Relaxed point defects in Al2Mg4HgSe8 (P2)

Each is one defect in a periodic cell, named by the atoms that it adds and removes. Nearby atoms may have rearranged, and its site needn't be the most stable one. Unless it was free, the lattice is the bulk crystal's, which may come from another functional.

Hg in place of one Se atom (Al8Hg5Mg16Se31, charge -4), relaxed in r2SCAN:
60
Lattice="11.9586 0 0.0047 5.9793 11.3102 0.0023 5.9634 0 11.6798" pbc="T T T"
Mg 5.983 5.582 0.064
Hg 15.858 8.27 0.708
Hg 8.067 9.691 0.808
Se 4.35 3.944 1.233
Hg 1.905 1.228 1.341
Se 7.655 1.308 1.333
Se 10.554 3.871 1.412
Se 7.478 6.865 1.55
Se 13.206 6.896 1.557
Se 16.981 11.073 1.747
Se 10.743 10.76 2.01
Mg 5.562 1.996 2.633
Mg 5.962 8.714 2.642
Mg 14.871 5.511 2.81
Mg 11.971 8.688 2.843
Mg 9.003 5.444 2.877
Al 9.074 0.205 2.96
Mg 11.947 2.026 2.999
Al 8.789 11.274 3.369
Se 16.487 6.979 4.145
Se 10.46 7.067 4.248
Se 13.596 10.115 4.2
Se 7.378 3.975 4.301
Se 13.427 3.962 4.417
Se 19.212 9.945 4.573
Se 10.251 1.368 4.727
Se 4.308 1.369 4.784
Mg 5.924 5.584 5.679
Mg 11.973 5.669 5.682
Al 8.817 2.832 5.816
Hg 15.18 8.703 5.764
Al 14.849 2.775 5.975
Hg 8.937 8.557 5.965
Se 7.511 1.395 7.147
Se 10.344 4.221 7.084
Se 13.481 7.043 7.163
Se 13.502 1.346 7.32
Se 16.304 4.228 7.259
Se 19.169 6.982 7.334
Se 10.482 10.154 7.322
Se 16.622 10.168 7.372
Al 8.985 0.048 8.557
Mg 8.931 5.734 8.638
Mg 12.01 8.588 8.609
Mg 5.907 2.653 8.662
Mg 11.965 2.849 8.67
Al 20.868 11.197 8.798
Mg 14.93 5.799 8.858
Mg 17.905 8.612 8.965
Se 10.808 6.744 9.847
Se 13.347 10.312 9.797
Se 10.391 1.42 10.008
Se 7.414 4.245 10.073
Se 16.331 1.312 10.174
Se 13.575 4.086 10.33
Se 19.642 9.895 10.251
Se 16.323 7.195 10.361
Al 8.827 2.707 11.294
Mg 17.778 5.628 11.639
Al 15.019 2.636 11.653

Hg in place of one Se atom (Al8Hg5Mg16Se31, charge -3, atomic moments summing to 0.5 μB), loosely relaxed in r2SCAN:
60
Lattice="11.9586 0 0.0047 5.9793 11.3102 0.0023 5.9634 0 11.6798" pbc="T T T"
Mg 5.996 5.56 0.006
Hg 15.624 8.654 0.718
Hg 8.152 9.674 0.738
Hg 1.764 1.153 1.291
Se 4.391 3.918 1.263
Se 7.723 1.297 1.353
Se 10.438 4.015 1.365
Se 7.396 6.989 1.5
Se 13.291 6.832 1.552
Se 17.11 11.185 1.773
Se 10.896 10.529 1.851
Mg 5.513 1.826 2.48
Mg 17.768 8.713 2.664
Mg 11.809 2.327 2.898
Mg 14.911 5.462 2.851
Mg 8.932 5.585 2.899
Mg 12.129 8.604 2.915
Al 9.152 0.249 2.999
Al 8.923 10.982 3.138
Se 16.457 6.983 4.191
Se 13.684 10.145 4.228
Se 7.425 4.021 4.333
Se 10.498 7.071 4.28
Se 13.437 3.923 4.391
Se 19.264 9.913 4.48
Se 4.257 1.221 4.607
Se 10.324 1.447 4.735
Mg 5.948 5.594 5.695
Mg 11.981 5.624 5.701
Al 8.848 2.864 5.849
Al 14.862 2.645 5.888
Hg 15.173 8.707 5.855
Hg 8.944 8.602 5.997
Se 7.537 1.39 7.157
Se 16.304 4.132 7.172
Se 10.385 4.209 7.174
Se 13.444 7.023 7.211
Se 13.524 1.27 7.292
Se 19.195 6.992 7.359
Se 10.519 10.152 7.362
Se 16.613 10.204 7.419
Al 8.965 0.054 8.62
Mg 5.915 2.649 8.651
Mg 11.951 2.708 8.681
Mg 8.958 5.745 8.688
Mg 11.975 8.535 8.686
Mg 14.968 5.727 8.79
Al 20.889 11.196 8.817
Mg 17.913 8.618 8.973
Se 13.306 10.309 9.865
Se 10.329 1.396 10.125
Se 7.405 4.233 10.099
Se 10.634 6.908 10.066
Se 16.333 1.339 10.187
Se 13.533 4.067 10.267
Se 16.297 7.183 10.309
Se 19.59 9.969 10.277
Al 8.812 2.772 11.392
Al 14.988 2.67 11.623
Mg 17.788 5.683 11.613

Hg in place of one Al atom (Al7Hg5Mg16Se32, charge -1), relaxed in r2SCAN:
60
Lattice="11.9586 0 0.0047 5.9793 11.3102 0.0023 5.9634 0 11.6798" pbc="T T T"
Hg 3.023 2.571 0.01
Al 8.97 2.665 0.003
Mg 6.008 5.652 0.052
Se 7.578 1.314 1.397
Se 10.401 4.079 1.378
Se 1.408 1.128 1.5
Se 4.572 4.2 1.541
Se 13.382 7.034 1.497
Se 7.477 7.11 1.492
Se 16.489 10.18 1.568
Se 10.511 10.252 1.608
Al 8.944 0.004 2.928
Mg 5.982 2.62 2.947
Mg 11.934 2.596 2.942
Mg 8.951 5.622 2.914
Mg 14.947 5.628 2.924
Mg 11.946 8.616 2.913
Mg 17.95 8.616 2.947
Al 2.899 0.007 2.971
Se 10.512 7.028 4.335
Se 16.483 7.045 4.35
Se 13.346 10.214 4.312
Se 19.335 10.167 4.404
Se 4.357 1.306 4.451
Se 10.328 1.307 4.461
Se 7.537 4.076 4.488
Se 13.486 4.075 4.462
Al 14.939 2.671 5.824
Mg 5.973 5.636 5.845
Mg 11.95 5.624 5.848
Hg 14.953 8.76 5.803
Al 8.966 2.669 5.86
Hg 9.016 8.762 5.857
Se 7.584 1.305 7.223
Se 13.576 1.308 7.22
Se 10.404 4.08 7.228
Se 16.359 4.081 7.201
Se 13.394 7.044 7.335
Se 19.386 7.064 7.321
Se 16.527 10.171 7.312
Se 10.56 10.22 7.396
Al 9.02 0.002 8.714
Mg 5.959 2.621 8.734
Mg 11.965 2.601 8.733
Mg 17.926 8.615 8.746
Al 14.946 0.005 8.764
Mg 8.92 5.623 8.763
Mg 14.928 5.622 8.766
Mg 11.969 8.616 8.777
Se 13.387 10.249 10.106
Se 19.375 10.176 10.144
Se 10.539 1.12 10.161
Se 19.332 4.176 10.165
Se 10.521 7.017 10.17
Se 16.436 7.09 10.175
Se 16.322 1.315 10.286
Se 13.492 4.076 10.313
Mg 17.896 5.643 11.638
Hg 20.94 8.722 11.675
Hg 14.967 8.872 11.669

Al in place of one Se atom (Al9Hg4Mg16Se31, charge +1), loosely relaxed in r2SCAN:
60
Lattice="11.9586 0 0.0047 5.9793 11.3102 0.0023 5.9634 0 11.6798" pbc="T T T"
Hg 9.06 8.72 0.029
Hg 14.911 8.916 0.051
Se 7.507 1.418 1.185
Se 4.437 4.074 1.324
Se 10.451 4.061 1.344
Se 1.729 1.22 1.398
Se 13.447 7.02 1.529
Se 7.377 7.132 1.552
Se 10.733 10.111 1.643
Se 16.192 10.272 1.865
Mg 12.057 2.586 2.848
Mg 6.032 2.675 2.818
Mg 8.955 5.621 2.85
Mg 15.025 5.631 2.942
Al 9.075 11.203 2.912
Al 8.729 0.445 3.014
Mg 11.957 8.371 3.047
Mg 17.808 8.658 3.05
Se 19.438 10.204 4.32
Se 4.595 1.21 4.448
Se 13.633 3.968 4.444
Se 7.5 4.119 4.434
Se 10.487 6.887 4.424
Se 10.417 1.453 4.453
Se 16.294 7.167 4.473
Al 12.994 11.296 4.966
Hg 14.037 8.981 5.597
Al 9.02 2.8 5.796
Mg 17.871 5.721 5.783
Al 15.052 2.614 5.876
Mg 12.018 5.474 5.863
Hg 8.976 8.697 5.877
Se 7.602 1.269 7.088
Se 13.62 1.265 7.191
Se 16.457 4.048 7.21
Se 16.287 10.013 7.18
Se 10.404 4.062 7.298
Se 19.38 7.017 7.335
Se 13.342 6.936 7.384
Se 10.608 10.159 7.369
Mg 17.866 8.639 8.633
Mg 5.97 2.562 8.741
Mg 15.001 5.636 8.732
Al 15.004 11.158 8.728
Al 20.963 11.288 8.739
Mg 12.015 2.559 8.753
Mg 8.965 5.654 8.808
Mg 11.972 8.536 8.826
Se 19.334 10.199 10.048
Se 10.37 1.233 10.216
Se 13.524 4.117 10.246
Se 16.538 7.044 10.175
Se 13.414 10.179 10.178
Se 16.365 1.265 10.277
Se 7.538 3.993 10.279
Se 10.431 7.103 10.277
Al 9.013 2.598 11.637
Al 14.979 2.719 11.585
Mg 17.983 5.616 11.668
Mg 11.973 5.674 11.671

Al in place of one Se atom (Al9Hg4Mg16Se31, charge +3), relaxed in r2SCAN:
60
Lattice="11.9586 0 0.0047 5.9793 11.3102 0.0023 5.9634 0 11.6798" pbc="T T T"
Mg 11.978 5.651 0.033
Se 7.476 1.299 1.334
Se 4.39 4.107 1.307
Se 1.624 1.264 1.354
Se 10.428 4.017 1.362
Se 7.431 7.097 1.492
Se 13.402 7.132 1.531
Se 10.632 10.251 1.525
Se 16.301 10.156 1.698
Mg 5.998 2.769 2.804
Mg 9 5.636 2.836
Al 8.985 11.28 2.844
Al 8.884 0.2 2.907
Mg 11.944 2.509 2.885
Mg 14.9 5.607 2.88
Mg 11.927 8.641 2.949
Mg 17.96 8.669 2.948
Se 10.568 7.001 4.319
Se 16.494 7.009 4.295
Se 19.398 10.276 4.322
Se 4.467 1.363 4.397
Se 13.525 3.99 4.414
Se 7.553 4.109 4.413
Se 10.295 1.266 4.501
Al 12.226 11.082 5.404
Hg 8.889 8.587 5.675
Al 8.95 2.724 5.802
Mg 11.957 5.506 5.801
Mg 6.014 5.632 5.815
Al 14.976 2.716 5.872
Hg 15.252 8.279 6.241
Se 7.5 1.28 7.145
Se 13.609 1.293 7.169
Se 10.386 4.027 7.224
Se 16.415 4.099 7.22
Se 10.635 10.138 7.195
Se 19.394 7.061 7.326
Se 16.504 10.238 7.307
Se 13.354 6.913 7.384
Al 15.046 0.079 8.672
Mg 11.982 2.558 8.743
Mg 17.978 8.664 8.747
Mg 5.95 2.661 8.794
Mg 8.967 5.624 8.754
Mg 14.961 5.555 8.847
Mg 12.011 8.594 8.776
Al 14.932 11.243 8.776
Se 19.463 10.261 10.028
Se 10.503 7.073 10.148
Se 10.327 1.28 10.225
Se 16.528 7.059 10.152
Se 13.38 10.189 10.171
Se 16.397 1.26 10.289
Se 13.486 4.016 10.321
Se 7.519 4.083 10.292
Al 8.949 2.643 11.631
Hg 20.902 8.751 11.6
Al 14.959 2.62 11.656
Mg 11.957 5.665 11.659
Hg 15.023 8.726 11.679

Al in place of one Se atom (Al9Hg4Mg16Se31, charge +5), relaxed in r2SCAN:
60
Lattice="11.9586 0 0.0047 5.9793 11.3102 0.0023 5.9634 0 11.6798" pbc="T T T"
Mg 6 5.662 0.017
Se 7.59 1.246 1.264
Se 10.464 4.017 1.329
Se 1.657 1.296 1.414
Se 4.457 4.054 1.363
Se 13.498 7.068 1.444
Se 16.629 10.123 1.354
Se 7.47 7.087 1.505
Se 10.64 10.293 1.515
Al 9.409 0.373 2.437
Mg 11.651 8.292 2.553
Mg 6.092 2.677 2.769
Mg 8.989 5.557 2.808
Al 8.918 11.166 2.827
Mg 12.035 2.623 2.924
Mg 14.969 5.607 2.886
Mg 17.984 8.662 2.924
Se 10.534 6.933 4.315
Se 16.525 7.043 4.289
Se 10.382 1.194 4.417
Se 4.426 1.394 4.446
Se 7.521 4.078 4.376
Se 19.341 10.285 4.369
Se 13.561 4.068 4.455
Hg 8.692 8.396 5.501
Al 8.975 2.698 5.645
Mg 5.998 5.617 5.805
Mg 11.951 5.52 5.853
Al 14.903 2.793 5.961
Al 5.542 0.39 6.275
Hg 15.315 8.253 6.272
Se 7.532 1.3 7.178
Se 13.538 1.295 7.166
Se 10.346 3.955 7.161
Se 16.419 4.115 7.258
Se 16.506 10.27 7.303
Se 13.352 6.968 7.388
Se 19.369 7.027 7.352
Se 10.399 10.022 7.387
Mg 11.952 2.591 8.74
Mg 8.998 5.583 8.712
Mg 17.972 8.678 8.741
Al 14.879 0.145 8.795
Mg 17.925 2.747 8.889
Mg 14.945 5.607 8.861
Mg 12.076 8.59 8.882
Al 15.014 11.135 8.91
Se 10.53 7.017 10.117
Se 19.344 10.28 10.134
Se 16.546 7.074 10.163
Se 10.369 1.279 10.254
Se 16.377 1.294 10.271
Se 7.605 4.065 10.301
Se 13.464 4.062 10.295
Se 13.357 10.246 10.267
Hg 20.927 8.718 11.48
Al 14.958 2.702 11.589
Al 9.005 2.632 11.674
Mg 17.994 5.614 11.651
Hg 15.004 8.695 11.663

Al in place of one Se atom (Al9Hg4Mg16Se31, charge -1), loosely relaxed in r2SCAN:
60
Lattice="11.9586 0 0.0047 5.9793 11.3102 0.0023 5.9634 0 11.6798" pbc="T T T"
Mg 12.009 5.707 0.028
Hg 14.924 8.875 0.15
Se 7.649 1.378 1.304
Se 4.407 4.05 1.345
Se 10.433 4.103 1.31
Se 1.607 1.278 1.386
Se 7.425 7.054 1.443
Se 10.586 10.149 1.629
Se 13.33 7.141 1.656
Se 16.404 10.276 1.749
Mg 6.019 2.547 2.846
Mg 12.029 2.717 2.856
Mg 8.9 5.559 2.853
Mg 14.976 5.668 2.922
Mg 17.927 8.598 2.922
Al 8.977 11.291 2.925
Al 8.884 0.225 3.182
Mg 11.847 8.638 3.318
Se 16.556 6.994 4.339
Se 19.384 10.177 4.315
Se 4.368 1.354 4.426
Se 7.512 4.01 4.442
Se 10.396 6.854 4.409
Se 10.562 1.463 4.479
Se 13.536 4.119 4.477
Al 12.887 10.79 4.703
Hg 14.812 9.13 5.19
Al 9.009 2.644 5.784
Al 14.953 2.705 5.846
Mg 6.009 5.61 5.836
Hg 8.986 8.708 5.832
Mg 11.937 5.565 5.946
Se 7.565 1.107 7.003
Se 13.599 1.292 7.204
Se 16.426 4.051 7.232
Se 10.353 4.007 7.298
Se 13.406 7.01 7.321
Se 16.576 10.178 7.341
Se 19.395 7.009 7.369
Se 10.536 10.144 7.407
Mg 5.998 2.49 8.657
Mg 11.946 2.495 8.749
Mg 14.925 5.637 8.731
Mg 17.931 8.62 8.739
Al 14.99 11.163 8.687
Mg 8.949 5.603 8.815
Mg 11.964 8.495 8.767
Al 20.929 11.293 8.769
Se 13.373 10.174 10.101
Se 19.357 10.2 10.147
Se 10.283 1.257 10.248
Se 13.485 4.058 10.24
Se 16.497 7.035 10.167
Se 16.372 1.283 10.255
Se 7.472 4.014 10.288
Se 10.42 7.065 10.263
Al 14.969 2.69 11.594
Al 8.944 2.626 11.656
Mg 11.936 5.608 11.652
Hg 15.016 8.81 11.665

Al in place of one Se atom (Al9Hg4Mg16Se31, charge -3), relaxed in r2SCAN:
60
Lattice="11.9586 0 0.0047 5.9793 11.3102 0.0023 5.9634 0 11.6798" pbc="T T T"
Hg 9.074 8.904 0.061
Hg 14.753 9.099 0.84
Se 10.148 4.191 1.247
Se 7.617 1.26 1.304
Se 4.373 3.859 1.3
Se 7.361 7.074 1.384
Se 17.304 10.819 1.472
Al 13.245 1.207 1.652
Se 13.143 6.546 1.686
Se 10.621 10.118 1.728
Al 15.228 11.307 2.655
Mg 5.949 2.488 2.849
Mg 18.026 8.757 2.827
Mg 11.884 3.026 2.921
Mg 15.005 5.434 2.857
Mg 8.86 5.714 2.888
Mg 12.142 8.497 2.928
Al 8.895 11.252 3.047
Se 13.62 10.231 4.149
Se 16.5 7.073 4.157
Se 10.33 1.492 4.368
Se 7.436 4.086 4.393
Se 10.521 6.981 4.358
Se 4.452 1.268 4.54
Se 19.449 9.968 4.528
Se 13.589 4.167 4.628
Al 8.905 2.688 5.774
Al 14.991 2.657 5.841
Mg 17.885 5.682 5.75
Hg 14.994 8.724 5.782
Mg 11.967 5.652 5.918
Hg 9.095 8.598 6.002
Se 7.545 1.286 7.159
Se 13.583 1.287 7.156
Se 10.353 4.082 7.189
Se 16.379 4.143 7.198
Se 16.515 10.2 7.303
Se 19.315 6.961 7.366
Se 13.359 7.146 7.389
Se 10.591 10.183 7.456
Mg 11.924 2.543 8.632
Al 8.976 0.006 8.681
Mg 5.965 2.637 8.664
Mg 14.894 5.661 8.745
Mg 17.955 8.66 8.734
Al 20.87 11.278 8.74
Mg 8.97 5.634 8.796
Mg 11.875 8.587 8.956
Se 16.439 7.102 10.132
Se 13.422 10.244 10.143
Se 19.338 10.215 10.076
Se 10.338 1.303 10.151
Se 16.264 1.402 10.175
Se 7.465 4.067 10.16
Se 13.38 4.084 10.189
Se 10.364 7.069 10.295
Mg 17.826 5.523 11.544
Al 8.659 2.374 11.593
Al 14.828 2.695 11.575
Mg 11.799 5.563 11.667

Al in place of one Se atom (Al9Hg4Mg16Se31, charge +2, atomic moments summing to 0.4 μB), loosely relaxed in r2SCAN:
60
Lattice="11.9586 0 0.0047 5.9793 11.3102 0.0023 5.9634 0 11.6798" pbc="T T T"
Se 7.466 1.33 1.306
Se 1.686 1.255 1.386
Se 10.425 4.008 1.354
Se 4.418 4.13 1.354
Se 13.465 7.029 1.444
Se 7.39 7.105 1.539
Se 10.664 10.179 1.533
Se 16.199 10.24 1.858
Mg 11.756 8.29 2.729
Mg 6.004 2.733 2.829
Mg 11.972 2.517 2.883
Mg 8.94 5.578 2.85
Al 9.041 11.241 2.872
Mg 14.974 5.672 2.964
Mg 17.841 8.639 3.015
Al 8.688 0.252 3.092
Se 19.415 10.238 4.299
Se 4.567 1.247 4.423
Se 13.585 3.962 4.414
Se 10.513 6.893 4.367
Se 10.297 1.367 4.504
Se 7.475 4.141 4.462
Se 16.287 7.22 4.478
Al 12.613 11.064 5.501
Hg 8.928 8.645 5.736
Hg 14.384 9.078 5.747
Al 15.045 2.66 5.842
Al 8.97 2.805 5.82
Mg 12.033 5.494 5.848
Mg 17.859 5.764 5.809
Se 13.656 1.266 7.148
Se 7.589 1.332 7.208
Se 16.447 4.075 7.202
Se 10.741 10.141 7.179
Se 10.422 4.054 7.269
Se 13.415 6.944 7.338
Se 19.417 7.052 7.324
Se 16.431 10.175 7.284
Al 15.093 0.047 8.642
Mg 12.018 2.522 8.735
Mg 17.913 8.636 8.679
Mg 5.955 2.655 8.794
Mg 14.981 5.594 8.768
Mg 9 5.661 8.783
Mg 12.062 8.531 8.769
Al 15.023 11.228 8.811
Se 19.487 10.208 9.951
Se 16.534 7.035 10.168
Se 10.501 7.118 10.209
Se 13.395 10.197 10.167
Se 16.406 1.246 10.286
Se 10.387 1.282 10.283
Se 7.565 4.043 10.278
Se 13.518 4.037 10.283
Al 14.952 2.618 11.64
Al 9.002 2.651 11.671
Mg 17.959 5.579 11.665
Mg 11.977 5.658 11.654
Hg 14.979 8.703 11.668
Hg 20.951 8.891 11.666

Al in place of one Se atom (Al9Hg4Mg16Se31, charge +4, atomic moments summing to 0.4 μB), loosely relaxed in r2SCAN:
60
Lattice="11.9586 0 0.0047 5.9793 11.3102 0.0023 5.9634 0 11.6798" pbc="T T T"
Mg 5.996 5.642 0.019
Se 7.601 1.252 1.278
Se 10.465 4.014 1.325
Se 1.642 1.294 1.384
Se 4.455 4.043 1.361
Se 16.617 10.116 1.35
Se 7.479 7.071 1.487
Se 13.484 7.053 1.451
Se 10.634 10.279 1.514
Al 9.426 0.383 2.444
Mg 11.644 8.29 2.574
Mg 6.067 2.645 2.8
Mg 8.974 5.531 2.815
Al 8.943 11.222 2.838
Mg 12.069 2.642 2.924
Mg 14.961 5.59 2.895
Mg 17.992 8.652 2.902
Se 10.51 6.916 4.31
Se 16.521 7.05 4.272
Se 19.356 10.265 4.334
Se 10.414 1.217 4.406
Se 4.421 1.345 4.405
Se 7.53 4.04 4.395
Se 13.581 4.06 4.482
Hg 8.738 8.441 5.554
Al 8.991 2.668 5.696
Mg 11.973 5.533 5.835
Mg 6.015 5.633 5.778
Al 14.99 2.743 5.954
Hg 15.324 8.26 6.274
Al 5.262 0.655 6.587
Se 7.588 1.282 7.177
Se 13.571 1.289 7.179
Se 10.384 3.982 7.157
Se 16.408 4.199 7.237
Se 16.543 10.252 7.31
Se 13.355 6.983 7.382
Se 19.37 7.018 7.352
Se 10.37 9.934 7.385
Mg 11.964 2.583 8.73
Mg 8.993 5.568 8.715
Al 14.91 0.073 8.78
Mg 5.938 2.714 8.777
Mg 17.987 8.669 8.761
Al 14.99 11.215 8.822
Mg 14.942 5.63 8.857
Mg 12.05 8.588 8.87
Se 10.523 7 10.135
Se 10.373 1.278 10.248
Se 16.543 7.075 10.18
Se 13.375 10.251 10.207
Se 19.326 10.289 10.164
Se 16.375 1.29 10.261
Se 7.573 4.037 10.271
Se 13.475 4.059 10.289
Hg 20.906 8.716 11.481
Al 8.994 2.634 11.65
Al 14.966 2.689 11.58
Mg 18 5.597 11.639
Hg 14.997 8.731 11.646

Al in place of one Se atom (Al9Hg4Mg16Se31, charge -2, atomic moments summing to 0.3 μB), relaxed in r2SCAN:
60
Lattice="11.9586 0 0.0047 5.9793 11.3102 0.0023 5.9634 0 11.6798" pbc="T T T"
Hg 9.106 8.803 0.075
Hg 14.737 9.259 0.79
Se 7.586 1.312 1.309
Se 4.342 3.937 1.301
Se 10.301 4.071 1.319
Al 1.461 0.982 1.389
Se 7.391 7.046 1.443
Se 13.275 6.766 1.547
Se 17.29 10.913 1.489
Se 10.653 10.085 1.701
Al 15.099 11.221 2.636
Mg 5.924 2.533 2.845
Mg 18.029 8.785 2.827
Mg 14.959 5.521 2.859
Mg 8.904 5.618 2.89
Mg 11.829 2.62 2.956
Mg 12.08 8.453 2.986
Al 8.958 11.183 3.05
Se 16.473 7.126 4.17
Se 13.51 10.212 4.193
Se 10.241 1.319 4.438
Se 7.446 4.061 4.418
Se 10.504 6.936 4.363
Se 4.442 1.265 4.507
Se 13.515 4.048 4.461
Se 19.454 10.003 4.526
Mg 17.892 5.714 5.722
Al 8.9 2.665 5.819
Al 14.963 2.65 5.793
Hg 14.958 8.779 5.814
Mg 11.981 5.579 5.866
Hg 9.107 8.609 5.997
Se 16.338 4.165 7.128
Se 7.528 1.294 7.215
Se 13.573 1.307 7.16
Se 10.369 4.064 7.204
Se 19.32 6.989 7.349
Se 13.333 7.113 7.358
Se 10.609 10.197 7.437
Se 16.478 10.196 7.388
Mg 5.928 2.699 8.639
Mg 11.947 2.557 8.687
Mg 14.88 5.657 8.723
Al 20.887 11.291 8.72
Al 8.958 0.037 8.757
Mg 9.014 5.701 8.774
Mg 17.957 8.644 8.765
Mg 11.898 8.611 8.951
Se 7.457 4.146 10.134
Se 16.438 7.059 10.135
Se 19.337 10.248 10.072
Se 10.328 1.353 10.222
Se 16.276 1.413 10.159
Se 13.416 4.103 10.236
Se 13.425 10.262 10.244
Se 10.371 7.134 10.32
Al 8.692 2.572 11.548
Al 14.865 2.694 11.594
Mg 17.842 5.559 11.607
Mg 11.817 5.616 11.666

Al in place of one Hg atom (Al9Hg3Mg16Se32, charge +1), loosely relaxed in r2SCAN:
60
Lattice="11.9586 0 0.0047 5.9793 11.3102 0.0023 5.9634 0 11.6798" pbc="T T T"
Al 2.989 2.643 0
Al 8.969 2.708 0.002
Mg 5.962 5.643 0.039
Se 1.574 1.301 1.376
Se 7.564 1.326 1.352
Se 4.41 4.069 1.383
Se 10.432 4.104 1.378
Se 13.518 7.178 1.369
Se 16.312 9.995 1.41
Se 7.44 7.059 1.487
Se 10.537 10.249 1.538
Al 2.961 0.018 2.914
Mg 5.96 2.592 2.927
Mg 11.96 2.614 2.92
Mg 8.955 5.62 2.921
Mg 14.95 5.624 2.931
Mg 17.922 8.589 2.902
Mg 11.954 8.663 2.911
Al 14.885 11.308 2.877
Se 10.535 7.048 4.298
Se 13.373 10.215 4.323
Se 19.31 10.218 4.286
Se 10.346 1.263 4.39
Se 16.47 7.046 4.36
Se 4.353 1.297 4.454
Se 7.523 4.053 4.456
Se 13.495 4.068 4.478
Al 8.968 2.634 5.814
Mg 5.973 5.615 5.844
Mg 11.951 5.645 5.847
Hg 8.978 8.798 5.788
Al 14.933 2.635 5.87
Hg 14.976 8.8 5.877
Se 7.588 1.293 7.22
Se 10.399 4.071 7.208
Se 16.371 4.06 7.228
Se 13.558 1.261 7.295
Se 19.397 7.057 7.317
Se 13.365 7.065 7.377
Se 10.533 10.215 7.377
Se 16.55 10.222 7.424
Mg 5.978 2.595 8.743
Al 8.967 0.017 8.771
Mg 11.938 2.613 8.759
Mg 8.939 5.626 8.753
Mg 14.924 5.62 8.757
Mg 17.948 8.585 8.784
Mg 11.95 8.66 8.789
Al 20.969 11.302 8.817
Se 16.465 7.045 10.182
Se 13.365 10.246 10.167
Se 10.364 1.304 10.299
Se 16.336 1.333 10.323
Se 7.527 4.064 10.297
Se 13.464 4.099 10.309
Se 10.377 7.169 10.314
Se 19.537 9.998 10.291
Mg 17.936 5.64 11.648
Al 20.912 8.623 11.684
Hg 14.96 8.803 11.671

Al in place of one Mg atom (Al17Hg8Mg31Se64, charge +1), relaxed in r2SCAN:
120
Lattice="0.0159 11.3102 -11.6775 -0.0159 11.3102 11.6775 11.9586 11.3102 0.0047" pbc="T T T"
Se 1.621 12.609 -10.295
Se 4.438 15.375 -10.284
Se 7.436 18.355 -10.164
Se 10.552 21.535 -10.13
Mg 0.015 8.623 -8.759
Mg 0.012 13.874 -8.758
Mg 2.968 16.93 -8.754
Se 1.434 10.223 -7.379
Se 4.542 18.328 -7.352
Se 7.394 21.539 -7.36
Se 10.52 18.353 -7.34
Se 4.398 12.617 -7.237
Se 1.554 15.362 -7.229
Se 7.545 15.352 -7.222
Se 10.363 23.92 -7.217
Hg 3.009 8.778 -5.854
Mg 0.032 16.936 -5.86
Al 3.01 13.967 -5.848
Mg 5.997 16.914 -5.841
Hg 8.971 20.072 -5.845
Al 8.976 25.278 -5.837
Se 1.601 12.63 -4.465
Se 4.443 15.364 -4.462
Se 10.422 15.362 -4.466
Se 10.42 26.704 -4.481
Se 7.603 12.614 -4.443
Se 7.589 23.93 -4.437
Se 1.47 7.036 -4.35
Se 4.569 10.223 -4.303
Se 1.433 18.321 -4.296
Se 7.428 18.344 -4.338
Se 4.555 21.522 -4.318
Se 10.539 21.524 -4.304
Mg 0.017 8.616 -2.954
Mg 5.99 8.628 -2.922
Al 2.986 11.335 -2.94
Al 8.982 11.335 -2.893
Mg 0.003 13.918 -2.931
Mg 5.984 13.894 -2.917
Mg 3.007 16.895 -2.899
Mg 8.959 16.895 -2.934
Mg 5.987 19.928 -2.918
Al 8.98 22.627 -2.913
Mg 5.984 25.224 -2.917
Mg 8.974 28.221 -2.906
Se 1.394 10.244 -1.558
Se 4.536 7.031 -1.503
Se 7.402 10.221 -1.53
Se 4.545 18.343 -1.499
Se 10.539 18.318 -1.539
Se 1.432 21.523 -1.525
Se 7.416 21.52 -1.513
Se 10.504 29.655 -1.488
Se 1.548 4.083 -1.352
Se 4.365 12.616 -1.391
Se 10.367 12.632 -1.369
Se 1.546 15.361 -1.366
Se 7.525 15.363 -1.37
Se 4.38 23.931 -1.397
Se 10.378 23.921 -1.384
Se 7.527 26.674 -1.36
Hg 3.063 8.862 -0.111
Hg 8.953 19.964 -0.071
Hg 8.97 8.777 0.015
Al 2.979 13.955 0.012
Al 8.958 13.966 0.015
Mg 0.006 16.941 0.004
Mg 5.973 16.914 0.009
Mg 11.937 16.936 0.029
Hg 3.009 20.072 0.008
Al 2.992 25.278 0.004
Al 8.991 25.276 0.001
Mg 5.981 28.242 0.019
Se 1.551 12.606 1.381
Se 7.569 12.615 1.403
Se 4.423 15.354 1.39
Se 10.414 15.363 1.396
Se 7.653 23.882 1.403
Se 10.409 26.693 1.381
Se 1.378 7.148 1.539
Se 7.431 18.331 1.514
Se 1.453 18.355 1.503
Se 4.576 21.541 1.53
Se 4.543 10.218 1.561
Se 10.609 21.37 1.579
Al -0.001 8.588 2.917
Mg 5.981 8.621 2.934
Al 2.918 11.296 2.892
Al 8.958 11.317 2.929
Mg -0.003 13.945 2.919
Mg 5.952 13.876 2.937
Mg 2.99 16.925 2.918
Mg 8.996 16.93 2.919
Mg 5.977 19.931 2.908
Al 2.993 22.628 2.915
Mg 5.999 25.187 2.906
Mg 8.961 28.235 2.926
Al 9.033 22.604 2.953
Se 1.347 10.058 4.264
Se 4.537 18.354 4.327
Se 10.579 18.456 4.3
Se 7.411 21.526 4.286
Se 4.301 12.571 4.442
Se 1.543 15.382 4.463
Se 7.53 15.373 4.451
Se 10.399 23.918 4.462
Al 2.961 13.965 5.843
Mg 5.974 16.932 5.826
Al 8.973 25.265 5.834
Mg 11.948 28.251 5.842
Hg 3.01 8.654 5.912
Hg 8.909 20.17 5.942
Se 1.576 12.609 7.229
Se 4.426 15.364 7.204
Se 7.426 18.344 7.338
Se 10.562 21.556 7.404
Mg 2.977 16.91 8.748
Al 2.972 11.317 8.759
Mg -0.009 13.918 8.77
Mg 11.942 19.928 8.797
